Relaxed surfaces of Zr3TlC2 (P63/mmc)

Miller indices refer to the conventional cell with roughly a = 3.4 Å, c = 20.4 Å. A slab's termination, or an adsorbate's site, needn't be the most stable one. Unless it was free, the lattice is the bulk crystal's, which may come from another functional.

A (1 0 -1 15) slab (36 C, 18 Tl and 54 Zr atoms), relaxed in r2SCAN with the first 70 atoms held:
108
Lattice="3.3747 0 0 1.6873 48.3335 0 0 0 30.7577" pbc="T T F"
Zr 1.687 47.318 11.873
C 1.687 25.957 12.132
Zr 3.375 16.33 12.218
C 3.375 1.348 12.337
Zr 3.375 40.055 12.423
Zr 1.687 21.826 12.488
Zr 3.375 3.597 12.553
C 3.375 42.304 12.639
Tl 1.687 9.08 12.796
C 1.687 17.695 12.844
Zr 3.375 27.322 12.758
Zr 3.375 44.668 13.103
Zr 1.687 13.68 13.449
C 3.375 23.306 13.362
Tl 3.375 31.922 13.411
C 3.375 47.031 13.568
Zr 3.375 19.175 13.719
Zr 1.687 37.405 13.654
Zr 1.687 0.946 13.784
C 1.687 39.653 13.87
Tl 3.375 6.429 14.027
Zr 1.687 24.671 13.989
C 3.375 15.045 14.075
Zr 1.687 42.017 14.334
C 1.687 20.656 14.593
Tl 1.687 29.271 14.642
Zr 3.375 11.029 14.68
C 1.687 44.381 14.798
Zr 1.687 16.525 14.95
Zr 3.375 34.754 14.885
Zr 1.687 46.629 15.014
C 3.375 37.002 15.101
Zr 3.375 22.02 15.22
Tl 1.687 3.779 15.257
C 1.687 12.394 15.306
Zr 3.375 39.366 15.565
C 3.375 18.005 15.824
Zr 1.687 8.378 15.911
Tl 3.375 26.62 15.873
C 3.375 41.73 16.029
Zr 1.687 32.103 16.116
Zr 3.375 13.874 16.18
Zr 3.375 43.978 16.245
C 1.687 34.352 16.332
Tl 3.375 1.128 16.488
C 3.375 9.743 16.537
Zr 1.687 19.37 16.45
Zr 1.687 36.715 16.796
Zr 3.375 5.728 17.141
C 1.687 15.354 17.055
Tl 1.687 23.969 17.104
Zr 3.375 29.452 17.346
C 1.687 39.079 17.26
Zr 1.687 11.223 17.411
Zr 1.687 41.328 17.476
C 3.375 31.701 17.563
Zr 3.375 16.719 17.681
Tl 3.375 46.811 17.719
C 1.687 7.092 17.768
Zr 3.375 34.065 18.027
C 3.375 12.703 18.286
Tl 3.375 21.319 18.334
Zr 1.687 3.077 18.372
C 3.375 36.428 18.491
Zr 3.375 8.573 18.642
Zr 3.375 38.677 18.707
C 1.687 29.05 18.793
Zr 1.687 14.068 18.912
Tl 1.687 44.16 18.95
C 3.375 4.442 18.999
Zr 1.687 2.012 7.575
Zr 1.687 47.947 8.724
C 3.375 1.858 8.942
Zr 3.375 4.198 9.495
Zr 3.375 21.69 9.806
C 3.375 6.261 9.91
Zr 3.375 45.329 9.988
C 3.375 47.532 10.183
C 1.687 22.996 10.403
Zr 1.687 1.583 10.656
Zr 1.687 18.999 11.002
C 1.687 3.967 11.076
Zr 1.687 6.364 11.126
Zr 1.687 42.694 11.216
Zr 3.375 24.409 11.367
C 1.687 44.936 11.405
C 3.375 20.342 11.596
Zr 1.687 31.258 19.228
C 1.687 10.047 19.519
Zr 3.375 0.523 19.579
Tl 1.687 18.63 19.65
C 1.687 33.736 19.73
Zr 1.687 5.938 19.83
Zr 1.687 36.011 19.935
Zr 3.375 11.419 20.141
C 1.687 1.77 20.256
Tl 3.375 41.464 20.27
C 3.375 7.403 20.733
Tl 3.375 15.914 20.902
Zr 3.375 3.374 20.996
Zr 3.375 33.434 21.085
Zr 1.687 8.768 21.366
Tl 1.687 38.708 21.494
C 1.687 4.787 21.942
Tl 1.687 13.174 22.161
Zr 3.375 6.104 22.536
Tl 3.375 36.005 22.808
Tl 3.375 10.478 23.455

A (10-19) slab (24 C, 12 Tl and 36 Zr atoms), relaxed in r2SCAN with the first 40 atoms held:
72
Lattice="3.3747 0 0 1.6873 33.2594 0 0 0 29.6937" pbc="T T F"
Zr 3.375 1.581 11.885
C 1.687 20.066 11.895
Tl 3.375 13.966 11.972
Zr 3.375 21.703 12.419
C 1.687 23.34 12.943
Tl 3.375 29.44 12.866
Zr 1.687 8.566 12.952
C 1.687 6.325 13.241
Zr 1.687 3.918 13.313
Zr 3.375 24.81 13.25
C 1.687 1.51 13.385
Zr 1.687 16.284 13.376
C 3.375 17.754 13.684
Zr 3.375 32.529 13.674
Tl 1.687 11.655 13.76
Zr 1.687 19.392 14.207
Zr 3.375 6.254 14.741
C 3.375 21.029 14.731
Tl 1.687 27.129 14.655
C 3.375 4.014 15.029
Zr 1.687 22.499 15.039
Zr 3.375 1.606 15.102
Zr 3.375 13.973 15.165
C 1.687 32.458 15.174
Tl 3.375 9.343 15.549
C 1.687 15.443 15.472
Zr 1.687 30.218 15.463
Zr 3.375 17.08 15.996
Tl 3.375 24.817 16.443
Zr 1.687 3.943 16.53
C 1.687 18.718 16.52
C 1.687 1.703 16.818
Zr 3.375 20.188 16.828
Zr 3.375 32.554 16.89
Zr 1.687 11.662 16.953
C 3.375 30.147 16.963
Tl 1.687 7.032 17.338
C 3.375 13.132 17.261
Zr 3.375 27.906 17.251
Zr 1.687 14.769 17.785
Tl 3.375 3.097 7.273
Zr 3.375 5.997 8.394
Tl 1.687 0.875 9.191
C 1.687 6.087 9.784
Zr 1.687 8.505 9.821
C 1.687 10.613 9.793
Zr 1.687 3.852 10.104
Zr 3.375 10.967 10.957
Tl 1.687 31.768 10.966
C 3.375 8.611 11.429
Zr 3.375 6.201 11.534
C 3.375 3.795 11.622
Zr 3.375 18.644 11.634
Zr 3.375 1.674 18.312
C 3.375 16.425 18.331
C 1.687 28.143 18.458
Zr 1.687 17.877 18.605
Zr 1.687 30.242 18.601
C 1.687 32.681 18.64
Zr 3.375 9.37 18.674
C 1.687 10.841 19.052
Tl 3.375 4.727 19.293
Zr 3.375 12.465 19.525
Zr 3.375 32.704 20.023
C 1.687 14.11 20.097
Zr 3.375 15.545 20.393
Zr 1.687 7.149 20.451
C 3.375 8.519 20.82
Tl 1.687 2.347 21.074
Zr 1.687 10.217 21.209
C 3.375 11.793 21.835
Zr 1.687 13.202 22.134

A (10-16) slab (20 C, 10 Tl and 30 Zr atoms), relaxed in r2SCAN:
60
Lattice="3.3747 0 0 0 26.8668 0 0 0 26.0712" pbc="T T F"
Tl 0 3.732 7.36
Zr 0 6.771 7.759
C 1.687 11.579 8.088
Zr 0 19.987 8.499
Zr 1.687 9.527 8.574
C 1.687 21.422 8.557
Zr 0 23.082 8.898
C 1.687 24.795 8.947
Zr 0 26.206 9.031
C 1.687 7.132 9.091
Zr 0 12.191 9.138
Tl 0 15.415 9.494
Tl 1.687 1.895 9.649
Zr 1.687 5.009 9.939
C 0 9.975 10.118
Zr 1.687 18.008 10.577
C 0 19.504 10.658
Zr 0 7.644 10.773
Zr 1.687 21.195 10.951
C 0 22.87 11.14
Zr 1.687 24.395 11.23
C 0 5.309 11.409
Zr 1.687 10.28 11.599
Tl 1.687 13.452 11.719
Tl 0 0.07 12.079
Zr 0 3.184 12.194
C 1.687 8.153 12.411
Zr 0 16.016 12.713
C 1.687 17.543 12.748
Zr 1.687 5.804 13.036
Zr 0 19.237 13.036
C 1.687 20.931 13.323
Zr 0 22.458 13.358
C 1.687 3.454 13.66
Zr 0 8.423 13.877
Tl 0 11.537 13.992
Tl 1.687 25.022 14.352
Zr 1.687 1.327 14.472
C 0 6.298 14.662
Zr 1.687 14.079 14.841
C 0 15.604 14.932
Zr 1.687 17.279 15.12
Zr 0 3.963 15.298
C 0 18.969 15.414
Zr 1.687 20.466 15.495
C 0 1.632 15.953
Zr 1.687 6.598 16.132
Tl 1.687 9.712 16.423
Tl 0 23.059 16.577
Zr 0 26.283 16.933
C 1.687 4.475 16.98
Zr 0 12.267 17.04
C 1.687 13.678 17.124
Zr 0 15.392 17.174
Zr 1.687 2.08 17.498
C 1.687 17.052 17.514
Zr 0 18.487 17.572
C 1.687 0.028 17.984
Zr 0 4.836 18.313
Tl 0 7.875 18.711
